Relaxed structures from a DFT study of one Rh atom on free-standing monolayer h-BN with a four-atom hole (one N and its three neighbours) whose 6 rim atoms are replaced by O

They can include metastable forms and reference structures, such as a clean host or a free molecule. Learned potentials proposed many of the starting structures, and made any amorphous part.

A slab (B33N29O6Rh, net moment 3 μB), relaxed in r2SCAN+rVV10:
69
Lattice="14.9964 0 0 -7.4982 12.9873 0 0 0 14" pbc="T T F"
O -1.271 2.337 6.4
O 1.247 2.338 6.397
B 2.446 2.906 6.788
B 12.527 2.906 6.789
N 3.681 2.133 6.921
N 11.292 2.133 6.921
B -0.012 2.879 6.869
B 3.705 0.686 7.048
B 6.232 0.725 7.049
B 8.741 0.725 7.049
B 11.268 0.685 7.048
N 6.224 2.166 7.021
N 8.749 2.166 7.021
B 4.954 2.871 6.991
B 7.486 2.89 7.029
B 10.019 2.871 6.991
N 2.484 4.333 7.022
N 4.98 4.324 7.03
N 7.486 4.336 7.048
N 9.993 4.324 7.03
N 12.489 4.333 7.023
N 4.98 -0.001 7.077
N 7.486 0.005 7.071
N 9.993 -0.001 7.077
B -1.252 5.045 7.137
B 1.228 5.045 7.137
B 3.732 5.051 7.079
B 6.234 5.058 7.07
B 8.739 5.058 7.07
B 11.241 5.05 7.08
N 6.242 6.515 7.129
N 8.73 6.515 7.129
B -2.495 11.544 7.137
B -0.012 11.549 7.129
B 2.471 11.544 7.136
N -0.012 4.323 7.151
N -1.26 6.49 7.212
N 1.236 6.49 7.212
N 3.74 6.496 7.162
N 11.233 6.496 7.162
B -2.507 7.208 7.196
B -0.012 7.21 7.228
B 2.483 7.208 7.196
B 4.987 7.225 7.164
B 9.986 7.225 7.165
B 7.486 7.265 7.154
N -5.008 8.673 7.197
N -2.504 8.653 7.204
N -0.012 8.656 7.223
N 2.48 8.653 7.204
N 4.984 8.673 7.197
N 7.486 8.742 7.203
B -3.746 9.373 7.192
B -1.257 9.377 7.199
B 1.233 9.377 7.199
B 3.722 9.373 7.191
B 6.209 9.443 7.216
B 8.764 9.443 7.216
O -6.155 10.832 7.245
N -3.733 10.814 7.169
N -1.254 10.823 7.159
N 1.23 10.823 7.158
N 3.709 10.814 7.168
O 6.131 10.832 7.243
B -4.972 11.529 7.196
B 4.948 11.53 7.194
O -4.962 12.914 7.179
O 4.938 12.914 7.176
Rh -0.008 0.905 7.603

A slab (B33N29O6Rh, net moment 1 μB), relaxed in r2SCAN+rVV10:
69
Lattice="14.9964 0 0 -7.4982 12.9873 0 0 0 14" pbc="T T F"
O -1.262 2.319 6.401
O 1.257 2.32 6.399
B 2.455 2.888 6.79
B 12.536 2.887 6.792
N 3.69 2.114 6.924
N 11.301 2.114 6.924
B -0.002 2.861 6.871
N 6.233 2.148 7.024
N 8.758 2.148 7.024
B 4.963 2.853 6.994
B 7.496 2.871 7.033
B 10.028 2.853 6.995
N 2.493 4.315 7.025
N 4.989 4.305 7.033
N 10.002 4.305 7.033
N 12.498 4.315 7.026
B 3.714 0.667 7.051
B 6.241 0.707 7.052
B 8.75 0.707 7.052
B 11.277 0.667 7.051
N 7.496 4.317 7.051
B -1.243 5.026 7.14
B 1.238 5.026 7.14
B 3.741 5.032 7.083
B 6.243 5.04 7.073
B 8.748 5.04 7.073
B 11.25 5.032 7.083
N 6.252 6.497 7.132
N 8.74 6.497 7.132
B -2.486 11.526 7.141
B -0.003 11.53 7.133
B 2.481 11.525 7.14
N -2.51 12.968 7.081
N -0.003 12.974 7.075
N 2.504 12.968 7.081
N -0.003 4.305 7.154
N -1.251 6.471 7.216
N 1.246 6.471 7.216
N 3.749 6.477 7.165
N 11.242 6.477 7.165
B -2.498 7.19 7.2
B -0.003 7.191 7.231
B 2.493 7.19 7.2
B 4.996 7.206 7.168
B 7.496 7.247 7.158
B 9.995 7.206 7.168
N -2.494 8.634 7.208
N -0.003 8.637 7.227
N 2.489 8.634 7.208
N -4.998 8.655 7.2
N 4.993 8.655 7.2
N 7.496 8.724 7.207
B -3.737 9.354 7.195
B -1.248 9.359 7.203
B 1.242 9.359 7.203
B 3.731 9.354 7.195
B 6.218 9.425 7.219
B 8.773 9.425 7.219
O -6.145 10.813 7.247
N -3.724 10.796 7.172
N -1.245 10.804 7.163
N 1.239 10.804 7.162
N 3.718 10.796 7.172
O 6.14 10.813 7.247
B -4.963 11.511 7.199
B 4.957 11.511 7.198
O -4.953 12.896 7.181
O 4.947 12.896 7.18
Rh 0 0.885 7.601

A slab (B33N29O6Rh, net moment 3 μB), relaxed in r2SCAN+rVV10:
69
Lattice="14.9964 0 0 -7.4982 12.9873 0 0 0 14" pbc="T T F"
O -1.193 2.293 5.996
O 1.23 2.284 6.123
B 0.02 2.928 6.289
B 2.449 2.894 6.332
N 3.691 2.131 6.395
B 4.964 2.869 6.45
N 7.494 0.001 6.496
B 3.713 0.673 6.452
B 6.24 0.722 6.474
B 8.744 0.723 6.496
N 11.286 2.121 6.463
N 6.233 2.164 6.464
N 8.754 2.163 6.48
B 7.496 2.887 6.485
B 10.029 2.866 6.491
N 2.499 4.335 6.48
N 4.994 4.323 6.493
N 7.5 4.333 6.518
B 3.75 5.052 6.527
B 6.25 5.057 6.534
B -2.485 11.539 6.54
B -0.002 11.546 6.548
O -4.944 12.903 6.503
N -2.506 12.981 6.482
N 2.494 12.979 6.545
B 11.25 0.689 6.59
B 12.577 2.849 6.582
N 0.007 4.348 6.565
N 10.008 4.318 6.557
B 11.263 5.035 6.633
B -1.25 5.053 6.641
B 1.253 5.061 6.567
B 8.756 5.054 6.561
N 1.256 6.499 6.637
N 3.756 6.499 6.597
N 6.257 6.514 6.594
N 8.745 6.511 6.61
B 2.503 7.216 6.626
B 5.005 7.227 6.618
B 10.003 7.218 6.637
B 7.503 7.264 6.622
N -4.991 8.666 6.635
N -2.49 8.651 6.645
N 0.003 8.657 6.642
N 2.498 8.658 6.637
B -3.733 9.37 6.619
B -1.245 9.376 6.621
B 1.247 9.377 6.623
B 8.782 9.44 6.632
O -6.142 10.822 6.594
N -3.72 10.808 6.571
N -1.242 10.819 6.57
N 1.242 10.82 6.586
B -4.962 11.528 6.554
B 2.481 11.541 6.595
N -2.484 4.32 6.656
N -3.746 6.488 6.659
N -1.245 6.495 6.673
B -2.496 7.209 6.667
B 0.003 7.214 6.656
N 5 8.676 6.667
N 7.501 8.741 6.663
B 3.74 9.378 6.652
B 6.226 9.445 6.709
N 3.726 10.82 6.653
B 4.966 11.532 6.749
O 6.143 10.832 6.8
O 4.935 12.927 6.795
Rh 13.691 1.628 8.004

A slab (B33N29O6Rh, net moment 3 μB), relaxed in r2SCAN+rVV10:
69
Lattice="14.9964 0 0 -7.4982 12.9873 0 0 0 14" pbc="T T F"
N 4.982 0 6.999
N 7.491 0.005 6.999
Rh 14.773 0.127 6.999
B 3.704 0.679 7
B 6.236 0.724 6.999
B 8.749 0.72 7
B 11.278 0.667 6.999
N 3.685 2.136 7
N 11.317 2.123 6.999
N 6.232 2.165 7
N 8.764 2.162 7
O -1.185 2.276 6.999
O 1.211 2.288 7.001
B 2.448 2.901 7.001
B 4.962 2.869 7
B 7.498 2.883 7
B 10.037 2.862 7
B 12.559 2.886 6.999
B 0.013 2.96 7.001
N -2.492 4.331 7
N 2.492 4.343 7.001
N 4.988 4.321 7
N 7.498 4.328 7
N 10.007 4.316 7
N -0.001 4.381 7.002
B 11.248 5.049 7
B -1.257 5.077 7.001
B 1.253 5.08 7.001
B 3.746 5.053 7.001
B 6.245 5.052 7
B 8.749 5.051 7
N -1.26 6.511 7
N 1.244 6.512 7.001
N 3.745 6.495 7.001
N 6.25 6.506 7.001
N 8.739 6.506 7
N 11.239 6.496 7
B -2.51 7.222 7
B -0.009 7.227 7
B 2.494 7.217 7.001
B 4.994 7.215 7.001
B 9.989 7.224 7
B 7.494 7.255 7
N -5.007 8.671 6.999
N -2.506 8.66 6.999
N -0.012 8.664 7
N 2.48 8.653 7
N 4.982 8.656 7
N 7.49 8.727 7
B -3.75 9.377 6.999
B -1.259 9.384 6.999
B 1.234 9.38 7
B 3.724 9.361 7
B 6.209 9.415 7
B 8.761 9.439 6.999
O -6.162 10.827 6.999
N -3.737 10.815 6.999
N -1.255 10.826 6.999
N 1.229 10.822 7
N 3.703 10.796 7
O 6.121 10.793 7
B -4.978 11.531 6.999
B -2.499 11.545 6.999
B -0.012 11.549 6.999
B 2.472 11.536 7
B 4.941 11.494 7
O -4.96 12.909 7
O 4.934 12.875 6.998
N 2.5 12.978 7

A slab (B33N29O6Rh, net moment 3 μB), relaxed in r2SCAN+rVV10:
69
Lattice="14.9964 0 0 -7.4982 12.9873 0 0 0 14" pbc="T T F"
O 4.937 12.878 5.996
O 6.156 10.783 6.127
B 6.238 9.422 6.336
B 4.994 11.509 6.292
N 7.519 8.728 6.4
N 11.326 2.156 6.465
B 10.053 2.872 6.495
N -2.473 4.341 6.548
N 7.517 4.329 6.524
N 10.024 4.328 6.483
B 6.265 5.049 6.539
B 8.767 5.055 6.489
B 11.265 5.056 6.499
N -3.731 6.5 6.499
N 6.273 6.504 6.497
N 8.762 6.511 6.467
B 5.019 7.217 6.531
B 10.014 7.225 6.477
B 7.517 7.258 6.454
N -4.975 8.67 6.486
N 5.015 8.659 6.484
B -3.716 9.373 6.544
B 8.793 9.438 6.456
O -6.127 10.82 6.509
B 3.735 0.665 6.639
B 6.27 0.719 6.643
B 8.791 0.719 6.639
B 11.341 0.673 6.586
N 6.253 2.161 6.615
N 8.784 2.164 6.562
B 4.981 2.861 6.627
B 7.521 2.881 6.567
B 12.548 2.902 6.592
N 5.007 4.314 6.598
B 3.763 5.043 6.622
B -1.234 5.072 6.598
N -1.23 6.505 6.589
N 1.271 6.498 6.641
N 3.77 6.488 6.601
B -2.48 7.219 6.55
B 0.022 7.222 6.626
B 2.523 7.215 6.63
N -2.471 8.656 6.573
N 0.024 8.66 6.645
N 2.519 8.654 6.642
B -1.223 9.38 6.625
B 3.764 9.375 6.571
N -3.701 10.808 6.576
N -1.217 10.821 6.65
N 3.758 10.811 6.568
B -4.945 11.523 6.56
B -2.462 11.538 6.624
B 2.518 11.546 6.645
O -4.923 12.898 6.601
N -2.481 12.98 6.641
N 7.526 0.003 6.665
N 3.7 2.124 6.668
B 2.453 2.876 6.713
N 2.506 4.323 6.671
N 0.012 4.353 6.656
B 1.268 5.062 6.656
B 1.273 9.381 6.66
N 1.272 10.821 6.679
B 0.029 11.548 6.672
N 2.537 12.981 6.661
O -1.208 2.253 6.799
O 1.21 2.254 6.802
B 0.015 2.924 6.752
Rh 12.962 0.315 8.004

A slab (B33N29O6Rh, net moment 3 μB), relaxed in r2SCAN+rVV10:
69
Lattice="14.9964 0 0 -7.4982 12.9873 0 0 0 14" pbc="T T F"
Rh 6.647 12.672 6.389
N 4.973 0.001 6.746
B 3.693 0.676 6.734
N 3.662 2.134 6.737
O -1.225 2.25 6.727
O 1.175 2.263 6.674
B -0.019 2.939 6.717
B 2.417 2.89 6.714
N 2.471 4.336 6.731
N -0.021 4.368 6.748
B 1.234 5.079 6.731
N 1.237 6.515 6.719
B -0.014 7.232 6.724
B 2.49 7.235 6.731
N -0.012 8.671 6.701
N 2.489 8.675 6.715
B -1.259 9.388 6.731
B 1.24 9.394 6.699
N -1.255 10.83 6.728
N 1.239 10.836 6.718
B -0.007 11.556 6.735
O -4.968 12.903 6.723
N 7.48 0.013 6.773
B 6.225 0.729 6.774
N 6.212 2.171 6.812
B 4.941 2.873 6.786
N 4.969 4.326 6.81
N 12.488 4.331 6.85
B -1.272 5.075 6.785
B 3.727 5.059 6.769
N -1.267 6.51 6.765
N 3.735 6.504 6.771
B -2.517 7.224 6.803
N -2.509 8.662 6.777
B -3.754 9.377 6.81
B 3.737 9.406 6.794
O -6.173 10.828 6.804
N -3.741 10.814 6.782
N 3.739 10.842 6.787
B -4.981 11.529 6.772
B -2.5 11.546 6.75
B 2.493 11.552 6.801
N 9.978 0.007 6.923
B 8.734 0.729 6.86
N 8.741 2.173 6.914
B 7.478 2.892 6.873
B 12.528 2.884 6.879
N 7.478 4.338 6.896
N 9.989 4.328 6.921
B 6.226 5.062 6.871
B 8.731 5.061 6.915
B 11.233 5.054 6.887
N 6.235 6.515 6.909
N 8.726 6.515 6.925
N 11.23 6.501 6.867
B 4.983 7.234 6.856
B 9.979 7.228 6.896
N 4.98 8.674 6.909
N 9.983 8.675 6.874
B 8.751 9.438 6.911
N 11.289 2.141 7.027
B 10.013 2.875 6.953
B 7.481 7.264 6.952
N 7.484 8.735 7.022
B 6.198 9.422 7.139
B 4.985 11.569 7.083
B 11.23 0.685 7.177
O 6.096 10.75 7.504
O 4.806 12.915 7.611
